Relaxed surfaces of AcRh6Ge3Ga (Amm2)

Miller indices refer to the conventional cell with roughly a = 3.9 Å, b = 7.2 Å, c = 12.5 Å. A slab's termination, or an adsorbate's site, needn't be the most stable one. Unless it was free, the lattice is the bulk crystal's, which may come from another functional.

A (122) slab (3 Ac, 3 Ga, 9 Ge and 18 Rh atoms), relaxed in RPBE with the first 11 atoms held:
33
Lattice="7.2832 0 0 -3.5933 10.1922 0 0 0 22.3633" pbc="T T F"
Rh 3.648 0.781 10.439
Ge 0.059 8.379 10.381
Rh 0.067 3.692 10.897
Rh -1.384 6.31 10.984
Rh 1.491 6.297 10.969
Ac 3.712 3.93 11.196
Rh 2.246 9.145 11.346
Ge 1.453 1.583 11.45
Ga 5.925 1.565 11.427
Rh -2.113 9.166 11.373
Ge 3.693 7.101 11.982
Ge 3.636 1.314 7.962
Rh 3.627 3.87 8.187
Rh -1.369 9.425 8.545
Rh 1.447 9.433 8.542
Rh 0.08 6.779 8.55
Ac 3.679 7.13 8.674
Ga -1.32 4.633 8.845
Ge 1.391 4.651 8.922
Rh 1.491 2.082 9.033
Rh 5.794 2.077 8.994
Ge -0.005 0.072 9.307
Ge 0.025 5.177 12.94
Rh 0.057 7.841 12.954
Rh 0.05 0.547 13.372
Rh 1.538 3.09 13.44
Rh 5.876 3.105 13.477
Rh 2.252 5.954 13.647
Ac 3.694 0.743 13.666
Rh 5.122 6.044 13.701
Ga 2.344 8.522 13.889
Ge -2.165 8.573 13.872
Ge 3.721 4.081 14.406

A (122) slab (3 Ac, 3 Ga, 9 Ge and 18 Rh atoms), relaxed in RPBE with the first 17 atoms held:
33
Lattice="7.2832 0 0 -3.5933 10.1922 0 0 0 22.3633" pbc="T T F"
Ge 3.636 1.314 6.712
Rh 3.627 3.87 6.937
Rh 0.08 6.779 7.3
Rh -1.369 9.425 7.295
Rh 1.447 9.433 7.292
Ac 3.679 7.13 7.424
Ga -1.32 4.633 7.595
Rh 5.794 2.077 7.744
Ge 1.391 4.651 7.672
Rh 1.491 2.082 7.783
Ge -0.005 0.072 8.057
Ge 0.059 8.379 9.131
Rh 3.648 0.781 9.189
Rh 0.067 3.692 9.647
Rh -1.384 6.31 9.734
Rh 1.491 6.297 9.719
Ac 3.712 3.93 9.946
Rh -2.107 9.208 10.082
Rh 2.248 9.186 10.053
Ge 1.453 1.557 10.227
Ga 5.914 1.555 10.213
Ge 3.699 7.155 10.628
Ge 0.024 5.188 11.693
Rh 0.057 7.853 11.692
Rh 0.048 0.542 12.133
Rh 1.539 3.106 12.191
Rh 5.873 3.124 12.236
Ac 3.692 0.758 12.444
Rh 2.269 5.979 12.352
Rh 5.104 6.071 12.407
Ga 2.354 8.53 12.6
Ge -2.172 8.584 12.593
Ge 3.718 4.106 13.152

A (122) slab (3 Ac, 3 Ga, 9 Ge and 18 Rh atoms), relaxed in RPBE with the first 17 atoms held:
33
Lattice="7.2832 0 0 -3.5933 10.1922 0 0 0 22.3633" pbc="T T F"
Ge 3.721 4.081 6.707
Ga 2.344 8.522 7.224
Ge -2.165 8.573 7.241
Ac 3.694 0.743 7.447
Rh 5.122 6.044 7.413
Rh 2.252 5.954 7.466
Rh 5.876 3.105 7.637
Rh 0.05 0.547 7.742
Rh 1.538 3.09 7.673
Ge 0.025 5.177 8.174
Rh 0.057 7.841 8.159
Ge 3.693 7.101 9.131
Ge 1.453 1.583 9.664
Ga 5.925 1.565 9.686
Rh -2.113 9.166 9.741
Rh 2.246 9.145 9.767
Ac 3.712 3.93 9.917
Rh 0.049 3.748 10.21
Rh -1.399 6.292 10.177
Rh 1.495 6.268 10.179
Rh 3.648 0.731 10.562
Ge 0.057 8.371 10.654
Ge -0.007 0.069 11.802
Rh 1.489 2.08 12.051
Rh 5.787 2.071 12.101
Ge 1.382 4.644 12.212
Ga -1.324 4.626 12.297
Ac 3.674 7.123 12.449
Rh 0.075 6.801 12.545
Rh -1.361 9.41 12.524
Rh 1.435 9.416 12.526
Rh 3.62 3.858 12.93
Ge 3.631 1.3 13.078

A (122) slab with N added as an adsorbate (3 Ac, 3 Ga, 9 Ge, 1 N and 18 Rh atoms), relaxed in RPBE with the first 17 atoms held:
34
Lattice="7.2832 0 0 -3.5933 10.1922 0 0 0 22.3633" pbc="T T F"
Ge 3.636 1.314 6.712
Rh 3.627 3.87 6.937
Rh 0.08 6.779 7.3
Rh -1.369 9.425 7.295
Rh 1.447 9.433 7.292
Ac 3.679 7.13 7.424
Ga -1.32 4.633 7.595
Rh 5.794 2.077 7.744
Ge 1.391 4.651 7.672
Rh 1.491 2.082 7.783
Ge -0.005 0.072 8.057
Ge 0.059 8.379 9.131
Rh 3.648 0.781 9.189
Rh 0.067 3.692 9.647
Rh -1.384 6.31 9.734
Rh 1.491 6.297 9.719
Ac 3.712 3.93 9.946
Rh -2.126 9.21 10.091
Rh 2.256 9.18 10.074
Ge 1.462 1.561 10.209
Ga 5.913 1.554 10.201
Ge 3.695 7.137 10.644
Ge 0.023 5.203 11.652
Rh 0.056 7.848 11.678
Rh 0.049 0.558 12.202
Ac 3.692 0.701 12.444
Rh 1.427 3.056 12.363
Rh 5.941 3.091 12.406
Rh 2.25 5.926 12.363
Rh 5.11 6.009 12.413
Ge -2.167 8.532 12.602
Ga 2.341 8.479 12.633
Ge 3.687 4.098 13.174
N 0.037 2.1 13.325

A (122) slab with N added as an adsorbate (3 Ac, 3 Ga, 9 Ge, 1 N and 18 Rh atoms), relaxed in RPBE with the first 17 atoms held:
34
Lattice="7.2832 0 0 -3.5933 10.1922 0 0 0 22.3633" pbc="T T F"
Ge 3.721 4.081 6.707
Ga 2.344 8.522 7.224
Ge -2.165 8.573 7.241
Ac 3.694 0.743 7.447
Rh 5.122 6.044 7.413
Rh 2.252 5.954 7.466
Rh 5.876 3.105 7.637
Rh 0.05 0.547 7.742
Rh 1.538 3.09 7.673
Ge 0.025 5.177 8.174
Rh 0.057 7.841 8.159
Ge 3.693 7.101 9.131
Ge 1.453 1.583 9.664
Ga 5.925 1.565 9.686
Rh -2.113 9.166 9.741
Rh 2.246 9.145 9.767
Ac 3.712 3.93 9.917
Rh 0.052 3.736 10.206
Rh -1.388 6.295 10.184
Rh 1.475 6.28 10.193
Rh 3.649 0.743 10.571
Ge 0.058 8.413 10.563
Ge -0.007 0.058 11.866
Rh 1.475 2.079 12.063
Rh 5.811 2.071 12.113
Ge 1.361 4.657 12.208
Ga -1.303 4.627 12.295
Ac 3.689 7.091 12.425
Rh 0.051 6.902 12.562
Rh 1.379 9.417 12.646
Rh -1.293 9.423 12.659
Rh 3.621 3.976 12.932
Ge 3.639 1.487 12.998
N 0.049 8.416 13.669

A (122) slab with N added as an adsorbate (3 Ac, 3 Ga, 9 Ge, 1 N and 18 Rh atoms), relaxed in RPBE with the first 17 atoms held:
34
Lattice="7.2832 0 0 -3.5933 10.1922 0 0 0 22.3633" pbc="T T F"
Ge 3.721 4.081 6.707
Ga 2.344 8.522 7.224
Ge -2.165 8.573 7.241
Ac 3.694 0.743 7.447
Rh 5.122 6.044 7.413
Rh 2.252 5.954 7.466
Rh 5.876 3.105 7.637
Rh 0.05 0.547 7.742
Rh 1.538 3.09 7.673
Ge 0.025 5.177 8.174
Rh 0.057 7.841 8.159
Ge 3.693 7.101 9.131
Ge 1.453 1.583 9.664
Ga 5.925 1.565 9.686
Rh -2.113 9.166 9.741
Rh 2.246 9.145 9.767
Ac 3.712 3.93 9.917
Rh 0.025 3.747 10.203
Rh -1.414 6.299 10.164
Rh 1.455 6.281 10.212
Rh 3.649 0.734 10.574
Ge 0.075 8.386 10.636
Ge -0.015 0.054 11.774
Rh 1.461 2.077 12.038
Rh 5.786 2.075 12.101
Ge 1.303 4.655 12.205
Ga -1.391 4.611 12.256
Rh 1.46 9.463 12.512
Rh -0.198 6.865 12.611
Ac 3.523 7.063 12.61
Rh -1.377 9.454 12.649
Rh 3.555 3.893 12.922
Ge 3.629 1.372 13.057
N -1.41 7.859 13.609

A (122) slab with O added as an adsorbate (3 Ac, 3 Ga, 9 Ge, 1 O and 18 Rh atoms), relaxed in RPBE with the first 17 atoms held:
34
Lattice="7.2832 0 0 -3.5933 10.1922 0 0 0 22.3633" pbc="T T F"
Ge 3.721 4.081 6.707
Ga 2.344 8.522 7.224
Ge -2.165 8.573 7.241
Ac 3.694 0.743 7.447
Rh 5.122 6.044 7.413
Rh 2.252 5.954 7.466
Rh 5.876 3.105 7.637
Rh 0.05 0.547 7.742
Rh 1.538 3.09 7.673
Ge 0.025 5.177 8.174
Rh 0.057 7.841 8.159
Ge 3.693 7.101 9.131
Ge 1.453 1.583 9.664
Ga 5.925 1.565 9.686
Rh -2.113 9.166 9.741
Rh 2.246 9.145 9.767
Ac 3.712 3.93 9.917
Rh 0.037 3.737 10.208
Rh -1.406 6.29 10.159
Rh 1.449 6.282 10.189
Rh 3.649 0.737 10.576
Ge 0.068 8.383 10.655
Ge 0.018 0.041 11.763
Rh 1.468 2.074 12.037
Rh 5.796 2.052 12.096
Ge 1.334 4.702 12.198
Ga -1.365 4.579 12.257
Rh 1.476 9.466 12.509
Rh -0.132 6.823 12.583
Rh -1.349 9.467 12.613
Ac 3.663 7.084 12.682
Rh 3.569 3.868 12.898
Ge 3.626 1.341 13.079
O -1.56 7.747 13.69
